Relaxed structures: MoVF6Cl2

In MoVF6Cl2, every Mo atom was replaced by Ti, Cr, Ru or W. Each began in the structure of MoVF6Cl2, and the atoms and the lattice relaxed within its symmetry.

TiVF6Cl2 (Fm-3m), spin-polarized, unstable to distortion according to a learned potential, relaxed in PBE (GPAW):
{"group": "Fm-3m", "cell": {"a": 8.07}, "sites": [["Cl", "8c", 0.25, 0.25, 0.25], ["F", "24e", 0, 0, 0.2591], ["Ti", "4b", 0, 0, 0.5], ["V", "4a", 0, 0, 0]]}
